Relaxed surfaces of Hf6Zn6N (Fd-3m)

Miller indices refer to the conventional cell with roughly a = 11.9 Å. A slab's termination, or an adsorbate's site, needn't be the most stable one. Unless it was free, the lattice is the bulk crystal's, which may come from another functional.

A (111) slab (24 Hf, 4 N and 24 Zn atoms), relaxed in RPBE with the first 26 atoms held:
52
Lattice="8.5577 0 0 -4.2789 7.4112 0 0 0 28.1155" pbc="T T F"
Zn 4.322 0.025 6.397
Zn 8.515 0.025 6.397
Zn 6.418 3.656 6.397
Zn 6.418 1.235 7.014
Hf 0.543 2.784 7.61
Hf 3.736 2.784 7.61
Hf 2.139 5.55 7.61
Zn 2.139 0.404 7.703
Zn -0.72 5.356 7.703
Zn 4.999 5.356 7.703
N 2.139 3.706 8.918
Hf 4.799 0.3 9.296
Hf 8.038 0.3 9.296
Hf 6.418 3.105 9.296
Zn -2.139 6.176 9.744
Hf 2.139 1.836 10.192
Hf 0.52 4.64 10.192
Hf 3.758 4.64 10.192
N 6.418 1.235 10.617
Zn -2.139 4.542 11.786
Zn -3.554 6.993 11.786
Zn -0.725 6.993 11.786
Hf -0.52 2.17 11.939
Hf 4.799 2.17 11.939
Hf 2.139 6.777 11.939
Zn 2.139 3.706 12.378
Zn 2.139 1.236 13.229
Zn 0 4.941 13.229
Zn 4.278 4.941 13.229
Zn -2.139 6.176 14.098
Hf 4.808 0.306 14.515
Hf 8.029 0.306 14.515
Hf 6.418 3.095 14.515
Zn 0.714 2.882 14.668
Zn 3.565 2.882 14.668
Zn 2.139 5.352 14.668
N 6.418 1.235 15.842
Hf 2.139 0.679 16.281
Hf -0.482 5.219 16.281
Hf 4.761 5.219 16.281
Zn 2.139 3.706 16.672
Hf -0.539 2.159 17.215
Hf 4.818 2.159 17.215
Hf 2.139 6.799 17.215
N -2.139 6.176 17.493
Zn 2.139 2.13 18.767
Hf -2.139 4.359 18.778
Zn 0.775 4.493 18.767
Zn 3.504 4.493 18.767
Hf -3.713 7.085 18.778
Hf -0.566 7.085 18.778
Zn 6.418 1.235 19.366

A (111) slab (24 Hf, 4 N and 24 Zn atoms), relaxed in RPBE with the first 26 atoms held:
52
Lattice="8.5577 0 0 -4.2789 7.4112 0 0 0 28.1155" pbc="T T F"
Zn 6.418 1.235 6.234
Zn 2.139 2.128 6.83
Hf -2.139 4.359 6.823
Zn 0.773 4.495 6.83
Zn 3.506 4.495 6.83
Hf -3.713 7.085 6.823
Hf -0.566 7.085 6.823
N -2.139 6.176 8.108
Hf -0.539 2.159 8.387
Hf 4.818 2.159 8.387
Hf 2.139 6.798 8.387
Zn 2.139 3.706 8.919
Hf 2.139 0.677 9.321
Hf -0.483 5.22 9.321
Hf 4.762 5.22 9.321
N 6.418 1.235 9.758
Zn 0.725 2.889 10.927
Zn 3.554 2.889 10.927
Zn 2.139 5.339 10.927
Hf 4.799 0.3 11.08
Hf 8.037 0.3 11.08
Hf 6.418 3.105 11.08
Zn -2.139 6.176 11.519
Zn 2.139 1.235 12.378
Zn 0 4.941 12.378
Zn 4.279 4.941 12.378
Zn 2.139 3.706 13.221
Hf -0.533 2.163 13.67
Hf 4.812 2.163 13.67
Hf 2.139 6.791 13.67
Zn -2.139 4.536 13.808
Zn -3.56 6.996 13.808
Zn -0.719 6.996 13.808
N 6.418 1.235 15.036
Hf 2.139 1.833 15.395
Hf 0.517 4.642 15.395
Hf 3.762 4.642 15.395
Zn -2.139 6.176 15.83
Hf 4.792 0.296 16.314
Hf 8.045 0.296 16.314
Hf 6.418 3.113 16.314
N 2.139 3.706 16.667
Zn 2.139 0.4 17.884
Zn -0.724 5.359 17.884
Zn 5.002 5.359 17.884
Hf 0.545 2.785 17.98
Hf 3.734 2.785 17.98
Hf 2.139 5.546 17.98
Zn 6.418 1.235 18.599
Zn 4.321 0.024 19.201
Zn 8.516 0.024 19.201
Zn 6.418 3.657 19.201

A (111) slab with H added as an adsorbate (1 H, 24 Hf, 4 N and 24 Zn atoms), relaxed in RPBE with the first 26 atoms held:
53
Lattice="8.5577 0 0 -4.2789 7.4112 0 0 0 28.1155" pbc="T T F"
Zn 6.418 1.235 6.234
Zn 2.139 2.128 6.83
Hf -2.139 4.359 6.823
Zn 0.773 4.495 6.83
Zn 3.506 4.495 6.83
Hf -3.713 7.085 6.823
Hf -0.566 7.085 6.823
N -2.139 6.176 8.108
Hf -0.539 2.159 8.387
Hf 4.818 2.159 8.387
Hf 2.139 6.798 8.387
Zn 2.139 3.706 8.919
Hf 2.139 0.677 9.321
Hf -0.483 5.22 9.321
Hf 4.762 5.22 9.321
N 6.418 1.235 9.758
Zn 0.725 2.889 10.927
Zn 3.554 2.889 10.927
Zn 2.139 5.339 10.927
Hf 4.799 0.3 11.08
Hf 8.037 0.3 11.08
Hf 6.418 3.105 11.08
Zn -2.139 6.176 11.519
Zn 2.139 1.235 12.378
Zn 0 4.941 12.378
Zn 4.279 4.941 12.378
Zn 2.139 3.706 13.226
Hf -0.527 2.166 13.656
Hf 4.806 2.166 13.656
Hf 2.139 6.785 13.656
Zn -2.139 4.534 13.806
Zn -3.561 6.997 13.806
Zn -0.718 6.997 13.806
N 6.418 1.235 15.023
Hf 2.139 1.822 15.414
Hf 0.508 4.647 15.414
Hf 3.771 4.647 15.414
Zn -2.14 6.176 15.834
Hf 4.792 0.296 16.3
Hf 8.044 0.296 16.3
Hf 6.418 3.113 16.3
N 2.139 3.706 16.645
Zn 2.139 0.395 17.905
Zn -0.727 5.361 17.905
Zn 5.006 5.361 17.905
Hf 0.559 2.793 18.002
Hf 3.719 2.794 18.003
Hf 2.139 5.53 18.002
Zn 6.418 1.235 18.548
H 2.138 3.706 19.125
Zn 4.336 0.032 19.193
Zn 8.5 0.033 19.194
Zn 6.419 3.64 19.193

A (111) slab with H added as an adsorbate (1 H, 24 Hf, 4 N and 24 Zn atoms), relaxed in RPBE with the first 26 atoms held:
53
Lattice="8.5577 0 0 -4.2789 7.4112 0 0 0 28.1155" pbc="T T F"
Zn 4.322 0.025 6.397
Zn 8.515 0.025 6.397
Zn 6.418 3.656 6.397
Zn 6.418 1.235 7.014
Hf 0.543 2.784 7.61
Hf 3.736 2.784 7.61
Hf 2.139 5.55 7.61
Zn 2.139 0.404 7.703
Zn -0.72 5.356 7.703
Zn 4.999 5.356 7.703
N 2.139 3.706 8.918
Hf 4.799 0.3 9.296
Hf 8.038 0.3 9.296
Hf 6.418 3.105 9.296
Zn -2.139 6.176 9.744
Hf 2.139 1.836 10.192
Hf 0.52 4.64 10.192
Hf 3.758 4.64 10.192
N 6.418 1.235 10.617
Zn -2.139 4.542 11.786
Zn -3.554 6.993 11.786
Zn -0.725 6.993 11.786
Hf -0.52 2.17 11.939
Hf 4.799 2.17 11.939
Hf 2.139 6.777 11.939
Zn 2.139 3.706 12.378
Zn 2.139 1.232 13.227
Zn -0.002 4.942 13.227
Zn 4.281 4.942 13.227
Zn -2.139 6.176 14.106
Hf 4.806 0.304 14.511
Hf 8.031 0.304 14.511
Hf 6.418 3.097 14.511
Zn 0.713 2.882 14.662
Zn 3.566 2.882 14.662
Zn 2.139 5.353 14.662
N 6.418 1.235 15.838
Hf 2.139 0.695 16.296
Hf -0.468 5.211 16.296
Hf 4.747 5.211 16.296
Zn 2.139 3.706 16.673
Hf -0.536 2.161 17.207
Hf 4.814 2.161 17.207
Hf 2.139 6.794 17.207
N -2.139 6.176 17.48
Zn 2.139 2.134 18.785
Hf -2.14 4.365 18.778
Zn 0.778 4.492 18.785
Zn 3.501 4.492 18.785
Hf -3.709 7.082 18.778
Hf -0.571 7.082 18.778
Zn 6.418 1.235 19.317
H -2.14 6.176 19.956

A (111) slab with OH added as an adsorbate (1 H, 24 Hf, 4 N, 1 O and 24 Zn atoms), relaxed in RPBE with the first 26 atoms held:
54
Lattice="8.5577 0 0 -4.2789 7.4112 0 0 0 28.1155" pbc="T T F"
Zn 6.418 1.235 6.234
Zn 2.139 2.128 6.83
Hf -2.139 4.359 6.823
Zn 0.773 4.495 6.83
Zn 3.506 4.495 6.83
Hf -3.713 7.085 6.823
Hf -0.566 7.085 6.823
N -2.139 6.176 8.108
Hf -0.539 2.159 8.387
Hf 4.818 2.159 8.387
Hf 2.139 6.798 8.387
Zn 2.139 3.706 8.919
Hf 2.139 0.677 9.321
Hf -0.483 5.22 9.321
Hf 4.762 5.22 9.321
N 6.418 1.235 9.758
Zn 0.725 2.889 10.927
Zn 3.554 2.889 10.927
Zn 2.139 5.339 10.927
Hf 4.799 0.3 11.08
Hf 8.037 0.3 11.08
Hf 6.418 3.105 11.08
Zn -2.139 6.176 11.519
Zn 2.139 1.235 12.378
Zn 0 4.941 12.378
Zn 4.279 4.941 12.378
Zn 2.139 3.706 13.235
Hf -0.523 2.169 13.656
Hf 4.802 2.169 13.655
Hf 2.139 6.78 13.656
Zn -2.139 4.535 13.809
Zn -3.561 6.997 13.808
Zn -0.718 6.997 13.809
N 6.418 1.235 15.013
Hf 2.139 1.824 15.423
Hf 0.51 4.647 15.424
Hf 3.769 4.647 15.424
Zn -2.139 6.176 15.827
Hf 4.793 0.297 16.287
Hf 8.044 0.297 16.287
Hf 6.418 3.112 16.287
N 2.139 3.706 16.698
Zn 2.139 0.382 17.877
Zn -0.738 5.367 17.877
Zn 5.017 5.367 17.877
Hf 0.522 2.771 18.011
Hf 3.757 2.771 18.011
Hf 2.139 5.573 18.011
Zn 6.418 1.235 18.539
Zn 4.325 0.027 19.186
Zn 8.511 0.027 19.186
Zn 6.418 3.652 19.186
O 2.14 3.706 19.338
H 2.139 3.707 20.309

A (111) slab with OH added as an adsorbate (1 H, 24 Hf, 4 N, 1 O and 24 Zn atoms), relaxed in RPBE with the first 26 atoms held:
54
Lattice="8.5577 0 0 -4.2789 7.4112 0 0 0 28.1155" pbc="T T F"
Zn 4.322 0.025 6.397
Zn 8.515 0.025 6.397
Zn 6.418 3.656 6.397
Zn 6.418 1.235 7.014
Hf 0.543 2.784 7.61
Hf 3.736 2.784 7.61
Hf 2.139 5.55 7.61
Zn 2.139 0.404 7.703
Zn -0.72 5.356 7.703
Zn 4.999 5.356 7.703
N 2.139 3.706 8.918
Hf 4.799 0.3 9.296
Hf 8.038 0.3 9.296
Hf 6.418 3.105 9.296
Zn -2.139 6.176 9.744
Hf 2.139 1.836 10.192
Hf 0.52 4.64 10.192
Hf 3.758 4.64 10.192
N 6.418 1.235 10.617
Zn -2.139 4.542 11.786
Zn -3.554 6.993 11.786
Zn -0.725 6.993 11.786
Hf -0.52 2.17 11.939
Hf 4.799 2.17 11.939
Hf 2.139 6.777 11.939
Zn 2.139 3.706 12.378
Zn 2.139 1.23 13.229
Zn -0.005 4.943 13.229
Zn 4.283 4.943 13.229
Zn -2.14 6.176 14.115
Hf 4.806 0.304 14.507
Hf 8.031 0.304 14.508
Hf 6.418 3.098 14.508
Zn 0.71 2.88 14.66
Zn 3.568 2.881 14.66
Zn 2.139 5.356 14.659
N 6.418 1.236 15.831
Hf 2.139 0.686 16.309
Hf -0.476 5.216 16.31
Hf 4.755 5.216 16.309
Zn 2.139 3.706 16.648
Hf -0.536 2.161 17.208
Hf 4.814 2.161 17.209
Hf 2.139 6.795 17.208
N -2.14 6.176 17.529
Zn 2.138 2.145 18.741
Zn 0.786 4.487 18.742
Zn 3.49 4.488 18.741
Hf -2.14 4.321 18.774
Hf -3.746 7.103 18.773
Hf -0.534 7.103 18.775
Zn 6.419 1.234 19.324
O -2.14 6.178 20.191
H -2.142 6.18 21.162

A (111) slab with OH added as an adsorbate (1 H, 24 Hf, 4 N, 1 O and 24 Zn atoms), relaxed in RPBE with the first 26 atoms held:
54
Lattice="8.5577 0 0 -4.2789 7.4112 0 0 0 28.1155" pbc="T T F"
Zn 4.322 0.025 6.397
Zn 8.515 0.025 6.397
Zn 6.418 3.656 6.397
Zn 6.418 1.235 7.014
Hf 0.543 2.784 7.61
Hf 3.736 2.784 7.61
Hf 2.139 5.55 7.61
Zn 2.139 0.404 7.703
Zn -0.72 5.356 7.703
Zn 4.999 5.356 7.703
N 2.139 3.706 8.918
Hf 4.799 0.3 9.296
Hf 8.038 0.3 9.296
Hf 6.418 3.105 9.296
Zn -2.139 6.176 9.744
Hf 2.139 1.836 10.192
Hf 0.52 4.64 10.192
Hf 3.758 4.64 10.192
N 6.418 1.235 10.617
Zn -2.139 4.542 11.786
Zn -3.554 6.993 11.786
Zn -0.725 6.993 11.786
Hf -0.52 2.17 11.939
Hf 4.799 2.17 11.939
Hf 2.139 6.777 11.939
Zn 2.139 3.706 12.378
Zn 2.14 1.229 13.229
Zn 0.003 4.944 13.233
Zn 4.276 4.945 13.233
Zn -2.14 6.164 14.1
Hf 4.802 0.304 14.519
Hf 8.035 0.304 14.519
Hf 6.418 3.087 14.506
Zn 0.714 2.886 14.665
Zn 3.566 2.886 14.665
Zn 2.139 5.362 14.677
N 6.419 1.244 15.837
Hf 2.14 0.676 16.256
Hf -0.52 5.207 16.312
Hf 4.799 5.207 16.313
Zn 2.14 3.704 16.662
Hf -0.54 2.176 17.199
Hf 4.821 2.177 17.198
Hf 2.139 6.824 17.225
N -2.14 6.167 17.534
Zn 0.795 4.524 18.741
Zn 3.481 4.528 18.742
Zn 2.141 2.145 18.773
Hf -3.697 7.124 18.776
Hf -0.58 7.122 18.776
Hf -2.136 4.39 19.111
Zn 6.421 1.172 19.371
O -2.163 3.869 20.981
H -2.233 3.883 21.94

A (111) slab (24 Hf, 4 N and 24 Zn atoms), relaxed in RPBE with the first 37 atoms held:
52
Lattice="8.5577 0 0 -4.2789 7.4112 0 0 0 28.1155" pbc="T T F"
Zn 4.321 0.025 6.397
Zn 8.515 0.025 6.397
Zn 6.418 3.656 6.397
Zn 6.418 1.235 7.012
Hf 0.543 2.784 7.61
Hf 3.736 2.784 7.61
Hf 2.139 5.55 7.61
Zn 2.139 0.404 7.704
Zn -0.72 5.356 7.704
Zn 4.999 5.356 7.704
N 2.139 3.706 8.918
Hf 4.799 0.3 9.295
Hf 8.037 0.3 9.295
Hf 6.418 3.105 9.295
Zn -2.139 6.176 9.744
Hf 2.139 1.836 10.192
Hf 0.52 4.64 10.192
Hf 3.758 4.64 10.192
N 6.418 1.235 10.617
Zn -2.139 4.542 11.786
Zn -3.554 6.993 11.786
Zn -0.725 6.993 11.786
Hf -0.52 2.17 11.939
Hf 4.799 2.17 11.939
Hf 2.139 6.777 11.939
Zn 2.139 3.706 12.378
Zn 2.139 1.235 13.237
Zn 0 4.941 13.237
Zn 4.279 4.941 13.237
Zn -2.139 6.176 14.097
Hf 4.799 0.3 14.536
Hf 8.037 0.3 14.536
Hf 6.418 3.105 14.536
Zn 0.725 2.889 14.688
Zn 3.554 2.889 14.688
Zn 2.139 5.339 14.688
N 6.418 1.235 15.858
Hf 2.139 0.677 16.294
Hf -0.483 5.22 16.294
Hf 4.762 5.22 16.294
Zn 2.139 3.706 16.697
Hf -0.538 2.16 17.228
Hf 4.816 2.16 17.228
Hf 2.139 6.797 17.228
N -2.139 6.176 17.507
Zn 2.139 2.128 18.785
Hf -2.139 4.359 18.791
Zn 0.773 4.494 18.785
Zn 3.506 4.494 18.785
Hf -3.713 7.085 18.791
Hf -0.566 7.085 18.791
Zn 6.418 1.235 19.382

A (111) slab (24 Hf, 4 N and 24 Zn atoms), relaxed in RPBE with the first 38 atoms held:
52
Lattice="8.5577 0 0 -4.2789 7.4112 0 0 0 28.1155" pbc="T T F"
Zn 6.418 1.235 6.234
Hf -2.139 4.357 6.804
Hf -3.715 7.086 6.804
Hf -0.564 7.086 6.804
Zn 2.139 2.124 6.852
Zn 0.769 4.497 6.852
Zn 3.509 4.497 6.852
N -2.139 6.176 8.079
Hf -0.539 2.159 8.386
Hf 4.818 2.159 8.386
Hf 2.139 6.799 8.386
Zn 2.139 3.706 8.929
Hf 2.139 0.634 9.333
Hf -0.52 5.241 9.333
Hf 4.799 5.241 9.333
N 6.418 1.235 9.758
Zn 0.725 2.889 10.927
Zn 3.554 2.889 10.927
Zn 2.139 5.339 10.927
Hf 4.799 0.3 11.08
Hf 8.037 0.3 11.08
Hf 6.418 3.105 11.08
Zn -2.139 6.176 11.519
Zn 2.139 1.235 12.378
Zn 0 4.941 12.378
Zn 4.279 4.941 12.378
Zn 2.139 3.706 13.237
Hf -0.52 2.17 13.677
Hf 4.799 2.17 13.677
Hf 2.139 6.777 13.677
Zn -2.139 4.542 13.829
Zn -3.554 6.993 13.829
Zn -0.725 6.993 13.829
N 6.418 1.235 14.998
Hf 2.139 1.836 15.423
Hf 0.52 4.64 15.423
Hf 3.758 4.64 15.423
Zn -2.139 6.176 15.872
Hf 4.799 0.3 16.32
Hf 8.037 0.3 16.32
Hf 6.418 3.105 16.32
N 2.139 3.706 16.698
Zn 2.139 0.404 17.912
Zn -0.72 5.356 17.912
Zn 4.999 5.356 17.912
Hf 0.543 2.784 18.005
Hf 3.736 2.784 18.005
Hf 2.139 5.55 18.005
Zn 6.418 1.235 18.603
Zn 4.321 0.025 19.219
Zn 8.515 0.025 19.219
Zn 6.418 3.656 19.219

A (111) slab with H added as an adsorbate (1 H, 24 Hf, 4 N and 24 Zn atoms), relaxed in RPBE with the first 38 atoms held:
53
Lattice="8.5577 0 0 -4.2789 7.4112 0 0 0 28.1155" pbc="T T F"
Zn 6.418 1.235 6.234
Hf -2.139 4.357 6.804
Hf -3.715 7.086 6.804
Hf -0.564 7.086 6.804
Zn 2.139 2.124 6.852
Zn 0.769 4.497 6.852
Zn 3.509 4.497 6.852
N -2.139 6.176 8.079
Hf -0.539 2.159 8.386
Hf 4.818 2.159 8.386
Hf 2.139 6.799 8.386
Zn 2.139 3.706 8.929
Hf 2.139 0.634 9.333
Hf -0.52 5.241 9.333
Hf 4.799 5.241 9.333
N 6.418 1.235 9.758
Zn 0.725 2.889 10.927
Zn 3.554 2.889 10.927
Zn 2.139 5.339 10.927
Hf 4.799 0.3 11.08
Hf 8.037 0.3 11.08
Hf 6.418 3.105 11.08
Zn -2.139 6.176 11.519
Zn 2.139 1.235 12.378
Zn 0 4.941 12.378
Zn 4.279 4.941 12.378
Zn 2.139 3.706 13.237
Hf -0.52 2.17 13.677
Hf 4.799 2.17 13.677
Hf 2.139 6.777 13.677
Zn -2.139 4.542 13.829
Zn -3.554 6.993 13.829
Zn -0.725 6.993 13.829
N 6.418 1.235 14.998
Hf 2.139 1.836 15.423
Hf 0.52 4.64 15.423
Hf 3.758 4.64 15.423
Zn -2.139 6.176 15.872
Hf 4.797 0.299 16.313
Hf 8.039 0.299 16.313
Hf 6.418 3.107 16.313
N 2.139 3.706 16.668
Zn 2.139 0.403 17.912
Zn -0.72 5.357 17.912
Zn 4.999 5.357 17.912
Hf 0.558 2.793 18.021
Hf 3.721 2.793 18.021
Hf 2.139 5.531 18.021
Zn 6.418 1.235 18.556
H 2.139 3.706 19.145
Zn 4.336 0.033 19.201
Zn 8.5 0.033 19.201
Zn 6.418 3.639 19.201

A (111) slab with H added as an adsorbate (1 H, 24 Hf, 4 N and 24 Zn atoms), relaxed in RPBE with the first 37 atoms held:
53
Lattice="8.5577 0 0 -4.2789 7.4112 0 0 0 28.1155" pbc="T T F"
Zn 4.321 0.025 6.397
Zn 8.515 0.025 6.397
Zn 6.418 3.656 6.397
Zn 6.418 1.235 7.012
Hf 0.543 2.784 7.61
Hf 3.736 2.784 7.61
Hf 2.139 5.55 7.61
Zn 2.139 0.404 7.704
Zn -0.72 5.356 7.704
Zn 4.999 5.356 7.704
N 2.139 3.706 8.918
Hf 4.799 0.3 9.295
Hf 8.037 0.3 9.295
Hf 6.418 3.105 9.295
Zn -2.139 6.176 9.744
Hf 2.139 1.836 10.192
Hf 0.52 4.64 10.192
Hf 3.758 4.64 10.192
N 6.418 1.235 10.617
Zn -2.139 4.542 11.786
Zn -3.554 6.993 11.786
Zn -0.725 6.993 11.786
Hf -0.52 2.17 11.939
Hf 4.799 2.17 11.939
Hf 2.139 6.777 11.939
Zn 2.139 3.706 12.378
Zn 2.139 1.235 13.237
Zn 0 4.941 13.237
Zn 4.279 4.941 13.237
Zn -2.139 6.176 14.097
Hf 4.799 0.3 14.536
Hf 8.037 0.3 14.536
Hf 6.418 3.105 14.536
Zn 0.725 2.889 14.688
Zn 3.554 2.889 14.688
Zn 2.139 5.339 14.688
N 6.418 1.235 15.858
Hf 2.139 0.693 16.31
Hf -0.469 5.212 16.31
Hf 4.748 5.212 16.31
Zn 2.139 3.706 16.703
Hf -0.534 2.162 17.223
Hf 4.813 2.162 17.224
Hf 2.139 6.793 17.223
N -2.139 6.176 17.494
Zn 2.139 2.131 18.804
Hf -2.14 4.365 18.794
Zn 0.776 4.493 18.803
Zn 3.503 4.493 18.804
Hf -3.708 7.082 18.794
Hf -0.571 7.082 18.794
Zn 6.419 1.235 19.332
H -2.139 6.176 19.968

A (111) slab with OH added as an adsorbate (1 H, 24 Hf, 4 N, 1 O and 24 Zn atoms), relaxed in RPBE with the first 38 atoms held:
54
Lattice="8.5577 0 0 -4.2789 7.4112 0 0 0 28.1155" pbc="T T F"
Zn 6.418 1.235 6.234
Hf -2.139 4.357 6.804
Hf -3.715 7.086 6.804
Hf -0.564 7.086 6.804
Zn 2.139 2.124 6.852
Zn 0.769 4.497 6.852
Zn 3.509 4.497 6.852
N -2.139 6.176 8.079
Hf -0.539 2.159 8.386
Hf 4.818 2.159 8.386
Hf 2.139 6.799 8.386
Zn 2.139 3.706 8.929
Hf 2.139 0.634 9.333
Hf -0.52 5.241 9.333
Hf 4.799 5.241 9.333
N 6.418 1.235 9.758
Zn 0.725 2.889 10.927
Zn 3.554 2.889 10.927
Zn 2.139 5.339 10.927
Hf 4.799 0.3 11.08
Hf 8.037 0.3 11.08
Hf 6.418 3.105 11.08
Zn -2.139 6.176 11.519
Zn 2.139 1.235 12.378
Zn 0 4.941 12.378
Zn 4.279 4.941 12.378
Zn 2.139 3.706 13.237
Hf -0.52 2.17 13.677
Hf 4.799 2.17 13.677
Hf 2.139 6.777 13.677
Zn -2.139 4.542 13.829
Zn -3.554 6.993 13.829
Zn -0.725 6.993 13.829
N 6.418 1.235 14.998
Hf 2.139 1.836 15.423
Hf 0.52 4.64 15.423
Hf 3.758 4.64 15.423
Zn -2.139 6.176 15.872
Hf 4.794 0.298 16.296
Hf 8.042 0.297 16.296
Hf 6.418 3.11 16.296
N 2.139 3.705 16.708
Zn 2.14 0.391 17.887
Zn -0.732 5.362 17.888
Zn 5.01 5.363 17.887
Hf 0.521 2.771 18.021
Hf 3.757 2.771 18.022
Hf 2.139 5.574 18.022
Zn 6.418 1.235 18.547
Zn 4.324 0.026 19.193
Zn 8.512 0.027 19.193
Zn 6.419 3.653 19.193
O 2.138 3.706 19.348
H 2.137 3.708 20.319

A (111) slab with OH added as an adsorbate (1 H, 24 Hf, 4 N, 1 O and 24 Zn atoms), relaxed in RPBE with the first 37 atoms held:
54
Lattice="8.5577 0 0 -4.2789 7.4112 0 0 0 28.1155" pbc="T T F"
Zn 4.321 0.025 6.397
Zn 8.515 0.025 6.397
Zn 6.418 3.656 6.397
Zn 6.418 1.235 7.012
Hf 0.543 2.784 7.61
Hf 3.736 2.784 7.61
Hf 2.139 5.55 7.61
Zn 2.139 0.404 7.704
Zn -0.72 5.356 7.704
Zn 4.999 5.356 7.704
N 2.139 3.706 8.918
Hf 4.799 0.3 9.295
Hf 8.037 0.3 9.295
Hf 6.418 3.105 9.295
Zn -2.139 6.176 9.744
Hf 2.139 1.836 10.192
Hf 0.52 4.64 10.192
Hf 3.758 4.64 10.192
N 6.418 1.235 10.617
Zn -2.139 4.542 11.786
Zn -3.554 6.993 11.786
Zn -0.725 6.993 11.786
Hf -0.52 2.17 11.939
Hf 4.799 2.17 11.939
Hf 2.139 6.777 11.939
Zn 2.139 3.706 12.378
Zn 2.139 1.235 13.237
Zn 0 4.941 13.237
Zn 4.279 4.941 13.237
Zn -2.139 6.176 14.097
Hf 4.799 0.3 14.536
Hf 8.037 0.3 14.536
Hf 6.418 3.105 14.536
Zn 0.725 2.889 14.688
Zn 3.554 2.889 14.688
Zn 2.139 5.339 14.688
N 6.418 1.235 15.858
Hf 2.139 0.683 16.321
Hf -0.478 5.216 16.321
Hf 4.757 5.216 16.321
Zn 2.139 3.705 16.679
Hf -0.533 2.163 17.226
Hf 4.811 2.163 17.227
Hf 2.139 6.791 17.226
N -2.139 6.175 17.541
Zn 2.139 2.141 18.759
Hf -2.14 4.322 18.789
Zn 0.784 4.488 18.76
Zn 3.494 4.488 18.76
Hf -3.745 7.102 18.788
Hf -0.534 7.102 18.789
Zn 6.418 1.234 19.34
O -2.139 6.178 20.206
H -2.14 6.179 21.176

A (111) slab with OH added as an adsorbate (1 H, 24 Hf, 4 N, 1 O and 24 Zn atoms), relaxed in RPBE with the first 37 atoms held:
54
Lattice="8.5577 0 0 -4.2789 7.4112 0 0 0 28.1155" pbc="T T F"
Zn 4.321 0.025 6.397
Zn 8.515 0.025 6.397
Zn 6.418 3.656 6.397
Zn 6.418 1.235 7.012
Hf 0.543 2.784 7.61
Hf 3.736 2.784 7.61
Hf 2.139 5.55 7.61
Zn 2.139 0.404 7.704
Zn -0.72 5.356 7.704
Zn 4.999 5.356 7.704
N 2.139 3.706 8.918
Hf 4.799 0.3 9.295
Hf 8.037 0.3 9.295
Hf 6.418 3.105 9.295
Zn -2.139 6.176 9.744
Hf 2.139 1.836 10.192
Hf 0.52 4.64 10.192
Hf 3.758 4.64 10.192
N 6.418 1.235 10.617
Zn -2.139 4.542 11.786
Zn -3.554 6.993 11.786
Zn -0.725 6.993 11.786
Hf -0.52 2.17 11.939
Hf 4.799 2.17 11.939
Hf 2.139 6.777 11.939
Zn 2.139 3.706 12.378
Zn 2.139 1.235 13.237
Zn 0 4.941 13.237
Zn 4.279 4.941 13.237
Zn -2.139 6.176 14.097
Hf 4.799 0.3 14.536
Hf 8.037 0.3 14.536
Hf 6.418 3.105 14.536
Zn 0.725 2.889 14.688
Zn 3.554 2.889 14.688
Zn 2.139 5.339 14.688
N 6.418 1.235 15.858
Hf 2.168 0.651 16.323
Hf 4.766 5.222 16.269
Hf -0.492 5.258 16.323
Zn 2.143 3.708 16.686
Hf -0.553 2.151 17.237
Hf 4.807 2.153 17.212
Hf 2.129 6.792 17.213
N -2.129 6.182 17.547
Zn 2.105 2.133 18.757
Hf -2.175 4.356 18.792
Zn 0.762 4.463 18.756
Zn 3.497 4.489 18.789
Hf -3.734 7.054 18.791
Hf -0.587 7.072 19.122
Zn 6.483 1.271 19.384
O -0.142 7.336 20.993
H -0.164 7.345 21.954

A (111) slab (24 Hf, 4 N and 24 Zn atoms, net moment 5.4 μB), relaxed in r2SCAN with the first 26 atoms held:
52
Lattice="8.4159 0 0 -4.2079 7.2884 0 0 0 27.9217" pbc="T T F"
Zn 4.252 0.026 6.444
Zn 8.371 0.026 6.444
Zn 6.312 3.593 6.444
Zn 6.312 1.215 6.987
Hf 0.523 2.731 7.56
Hf 3.685 2.731 7.56
Hf 2.104 5.47 7.56
Zn 2.104 0.373 7.695
Zn -0.729 5.28 7.695
Zn 4.937 5.28 7.695
N 2.104 3.644 8.858
Hf 4.707 0.288 9.243
Hf 7.917 0.288 9.243
Hf 6.312 3.068 9.243
Zn -2.104 6.074 9.709
Hf 2.104 1.795 10.134
Hf 0.503 4.569 10.134
Hf 3.705 4.569 10.134
N 6.312 1.215 10.545
Zn -2.104 4.489 11.702
Zn -3.476 6.866 11.702
Zn -0.732 6.866 11.702
Hf -0.503 2.139 11.852
Hf 4.71 2.139 11.852
Hf 2.104 6.654 11.852
Zn 2.104 3.644 12.3
Zn 2.104 1.215 13.118
Zn 0 4.859 13.118
Zn 4.208 4.859 13.118
Zn -2.104 6.074 13.956
Hf 4.716 0.293 14.365
Hf 7.908 0.293 14.365
Hf 6.312 3.057 14.365
Zn 0.721 2.846 14.523
Zn 3.487 2.846 14.523
Zn 2.104 5.241 14.523
N 6.312 1.215 15.666
Hf 2.104 0.657 16.129
Hf -0.483 5.138 16.129
Hf 4.691 5.138 16.129
Zn 2.104 3.644 16.493
Hf -0.52 2.129 17.039
Hf 4.728 2.129 17.039
Hf 2.104 6.674 17.039
N -2.104 6.074 17.395
Zn 2.104 2.113 18.537
Zn 0.778 4.41 18.537
Zn 3.43 4.41 18.537
Hf -2.104 4.261 18.658
Hf -3.674 6.98 18.658
Hf -0.534 6.98 18.658
Zn 6.312 1.215 19.113
